Relaxed structures: Pb(001) on TaC(001) (rock salt structure)

The metal film is strained to fit the substrate, and the learned potential PET-MAD placed it. DFT then relaxed the substrate's upper half and the film's two nearest planes, with the rest of the film rigid.

The interface (44 C, 36 Pb and 44 Ta atoms), relaxed in r2SCAN+rVV10:
124
Lattice="3.1496 9.4489 0 -9.4489 6.2993 0 0 0 28.366" pbc="T T F"
C -1.576 1.574 5.5
C -4.726 4.724 5.5
C -1.576 4.723 5.5
C 1.574 4.723 5.5
C -7.875 7.873 5.5
C -4.726 7.873 5.5
C -1.576 7.873 5.5
C 1.574 7.873 5.5
C -4.726 11.023 5.5
C -1.576 11.023 5.5
C -4.726 14.173 5.5
Ta -3.15 3.149 5.703
Ta -0.001 3.149 5.703
Ta -6.3 6.298 5.703
Ta -3.15 6.298 5.703
Ta -0.001 6.298 5.703
Ta -6.3 9.448 5.703
Ta -3.15 9.448 5.703
Ta -0.001 9.448 5.703
Ta 3.149 9.448 5.703
Ta -6.3 12.598 5.703
Ta -3.15 12.598 5.703
C 0 0 7.799
Ta -1.575 1.575 7.799
C -3.15 3.15 7.799
C 0 3.15 7.799
Ta -4.724 4.724 7.799
Ta -1.575 4.724 7.799
Ta 1.575 4.724 7.799
C -6.299 6.299 7.799
C -3.15 6.299 7.799
C 0 6.299 7.799
Ta -7.874 7.874 7.799
Ta -4.724 7.874 7.799
Ta -1.575 7.874 7.799
Ta 1.575 7.874 7.799
C -6.299 9.449 7.799
C -3.15 9.449 7.799
C 0 9.449 7.799
Ta -4.724 11.024 7.799
Ta -1.575 11.024 7.799
C -6.299 12.599 7.799
C -3.15 12.599 7.799
Ta -4.724 14.173 7.799
C -1.58 1.571 10.049
Ta -0.008 3.142 9.98
Ta -3.157 3.15 9.97
C -4.73 4.72 10.046
Ta -6.301 6.292 9.972
Ta -3.161 6.295 9.973
Ta -0.006 6.303 9.986
Ta -6.3 9.437 9.982
Ta -3.149 9.447 9.972
Ta 3.147 9.444 9.973
Ta -0.003 9.451 9.974
C -1.576 11.02 10.047
Ta -6.297 12.599 9.978
Ta -3.148 12.592 9.968
C -4.723 14.171 10.047
C -1.577 4.722 10.054
C 1.572 4.722 10.052
C -7.879 7.868 10.055
C -4.726 7.871 10.051
C -1.581 7.87 10.05
C 1.572 7.873 10.054
C -4.729 11.02 10.054
Ta -7.874 11.014 12.146
Ta -1.59 1.575 12.163
Ta -4.733 4.719 12.162
Ta -1.603 4.728 12.153
C -0.007 6.287 12.247
Ta -7.885 7.852 12.158
Ta -4.733 7.863 12.162
Ta -1.587 7.884 12.157
Ta 1.58 7.886 12.154
Ta -4.706 11.009 12.154
Ta -1.577 11.024 12.162
Ta -4.719 14.161 12.16
C -3.155 3.136 12.262
C 0.006 3.14 12.255
C -6.293 6.295 12.258
C -3.15 6.285 12.255
C -3.161 9.45 12.258
C -0.018 9.442 12.258
C 3.146 9.447 12.259
C -6.299 9.454 12.251
C -6.31 12.606 12.258
C -3.156 12.603 12.261
Pb -0.545 3.396 14.939
Pb 0.107 6.632 14.877
Pb -3.187 7.781 15.026
Pb -6.548 8.814 14.973
Pb -5.911 12.052 14.965
Pb 1.322 9.746 15.138
Pb -4.195 4.606 15.236
Pb -7.77 5.716 15.174
Pb -2.211 10.951 15.228
Pb -2.969 2.482 17.44
Pb -3.458 13.021 17.447
Pb 0.383 1.442 17.504
Pb -2.04 5.656 17.499
Pb -5.5 6.687 17.484
Pb -0.954 8.819 17.498
Pb -4.435 9.854 17.485
Pb -6.831 14.009 17.517
Pb 1.486 4.581 17.644
Pb -0.785 3.543 20.073
Pb -4.285 4.593 20.073
Pb -7.785 5.643 20.073
Pb 0.265 6.693 20.073
Pb -3.235 7.743 20.073
Pb -6.735 8.793 20.073
Pb 1.314 9.842 20.073
Pb -2.185 10.892 20.073
Pb -5.685 11.942 20.073
Pb 0.44 1.443 22.55
Pb -3.06 2.493 22.55
Pb 1.489 4.593 22.55
Pb -2.01 5.643 22.55
Pb -5.51 6.693 22.55
Pb 2.539 7.743 22.55
Pb -0.96 8.793 22.55
Pb -4.46 9.842 22.55
Pb -3.41 12.992 22.55

The strained film alone (36 Pb atoms), relaxed in r2SCAN+rVV10:
36
Lattice="3.1496 9.4489 0 -9.4489 6.2993 0 0 0 28.366" pbc="T T F"
Pb -0.866 3.575 15.13
Pb -4.25 4.583 15.145
Pb -7.787 5.665 15.135
Pb 0.332 6.669 15.132
Pb -3.246 7.753 15.132
Pb 1.336 9.823 15.132
Pb -2.198 10.902 15.148
Pb -5.613 11.92 15.123
Pb -6.784 8.821 15.158
Pb 0.424 1.454 17.425
Pb -3.044 2.48 17.428
Pb 1.489 4.595 17.438
Pb -2.024 5.643 17.421
Pb -5.506 6.695 17.41
Pb 2.573 7.732 17.427
Pb -0.949 8.782 17.407
Pb -4.443 9.84 17.438
Pb -3.421 13.002 17.417
Pb -0.785 3.543 20.073
Pb -4.285 4.593 20.073
Pb -7.785 5.643 20.073
Pb 0.265 6.693 20.073
Pb -3.235 7.743 20.073
Pb -6.735 8.793 20.073
Pb 1.314 9.842 20.073
Pb -2.185 10.892 20.073
Pb -5.685 11.942 20.073
Pb 0.44 1.443 22.55
Pb -3.06 2.493 22.55
Pb 1.489 4.593 22.55
Pb -2.01 5.643 22.55
Pb -5.51 6.693 22.55
Pb 2.539 7.743 22.55
Pb -0.96 8.793 22.55
Pb -4.46 9.842 22.55
Pb -3.41 12.992 22.55

The substrate's slab alone (44 C and 44 Ta atoms), relaxed in r2SCAN+rVV10:
88
Lattice="3.1496 9.4489 0 -9.4489 6.2993 0 0 0 28.366" pbc="T T F"
C -1.576 1.574 5.5
C -4.726 4.724 5.5
C -1.576 4.723 5.5
C 1.574 4.723 5.5
C -7.875 7.873 5.5
C -4.726 7.873 5.5
C -1.576 7.873 5.5
C 1.574 7.873 5.5
C -4.726 11.023 5.5
C -1.576 11.023 5.5
C -4.726 14.173 5.5
Ta -3.15 3.149 5.703
Ta -0.001 3.149 5.703
Ta -6.3 6.298 5.703
Ta -3.15 6.298 5.703
Ta -0.001 6.298 5.703
Ta -6.3 9.448 5.703
Ta -3.15 9.448 5.703
Ta -0.001 9.448 5.703
Ta 3.149 9.448 5.703
Ta -6.3 12.598 5.703
Ta -3.15 12.598 5.703
C 0 0 7.799
Ta -1.575 1.575 7.799
C -3.15 3.15 7.799
C 0 3.15 7.799
Ta -4.724 4.724 7.799
Ta -1.575 4.724 7.799
Ta 1.575 4.724 7.799
C -6.299 6.299 7.799
C -3.15 6.299 7.799
C 0 6.299 7.799
Ta -7.874 7.874 7.799
Ta -4.724 7.874 7.799
Ta -1.575 7.874 7.799
Ta 1.575 7.874 7.799
C -6.299 9.449 7.799
C -3.15 9.449 7.799
C 0 9.449 7.799
Ta -4.724 11.024 7.799
Ta -1.575 11.024 7.799
C -6.299 12.599 7.799
C -3.15 12.599 7.799
Ta -4.724 14.173 7.799
Ta -0.001 0.001 9.936
Ta -3.15 3.151 9.936
Ta -0.001 3.151 9.936
Ta -6.3 6.3 9.936
Ta -3.15 6.3 9.936
Ta -0.001 6.3 9.936
Ta -6.3 9.45 9.936
Ta -3.15 9.45 9.936
Ta -0.001 9.45 9.936
Ta -6.3 12.6 9.936
Ta -3.15 12.6 9.936
C -1.575 1.576 10.064
C -4.725 4.726 10.064
C -1.575 4.726 10.064
C 1.574 4.726 10.064
C -7.875 7.875 10.064
C -4.725 7.875 10.064
C -1.575 7.875 10.064
C 1.574 7.875 10.064
C -4.725 11.025 10.064
C -1.575 11.025 10.064
C -4.725 14.175 10.064
Ta -1.575 1.576 12.107
Ta -4.725 4.725 12.107
Ta -1.575 4.726 12.107
Ta 1.574 4.726 12.107
Ta -7.875 7.875 12.107
Ta -4.725 7.875 12.107
Ta -1.575 7.875 12.107
Ta 1.574 7.875 12.107
Ta -4.725 11.025 12.107
Ta -1.575 11.025 12.107
Ta -4.725 14.175 12.107
C -0.001 0.001 12.296
C -3.15 3.151 12.296
C 0 3.151 12.296
C -6.3 6.3 12.296
C -3.15 6.3 12.296
C 0 6.3 12.296
C -6.3 9.45 12.296
C -3.15 9.45 12.296
C 0 9.45 12.296
C -6.3 12.6 12.296
C -3.15 12.6 12.296

The strained film alone (36 Pb atoms), relaxed in r2SCAN+rVV10:
36
Lattice="3.1496 9.4489 0 -9.4489 6.2993 0 0 0 28.366" pbc="T T F"
Pb -0.78 3.523 14.499
Pb -4.28 4.573 14.499
Pb -7.779 5.622 14.499
Pb 0.27 6.672 14.499
Pb -3.23 7.722 14.499
Pb -6.729 8.772 14.499
Pb 1.32 9.822 14.499
Pb -2.18 10.872 14.499
Pb -5.679 11.922 14.499
Pb 0.445 1.424 16.817
Pb -3.055 2.474 16.817
Pb 1.494 4.574 16.817
Pb -2.005 5.624 16.817
Pb -5.505 6.674 16.817
Pb 2.544 7.723 16.817
Pb -0.955 8.773 16.817
Pb -4.455 9.823 16.817
Pb -3.405 12.973 16.817
Pb -0.781 3.527 19.531
Pb -4.28 4.577 19.531
Pb -7.78 5.626 19.531
Pb 0.269 6.676 19.531
Pb -3.231 7.726 19.531
Pb -6.73 8.776 19.531
Pb 1.319 9.826 19.531
Pb -2.181 10.876 19.531
Pb -5.68 11.926 19.531
Pb 0.444 1.427 22.008
Pb -3.056 2.477 22.008
Pb 1.494 4.577 22.008
Pb -2.006 5.626 22.008
Pb -5.505 6.676 22.008
Pb 2.544 7.726 22.008
Pb -0.956 8.776 22.008
Pb -4.455 9.826 22.008
Pb -3.406 12.976 22.008
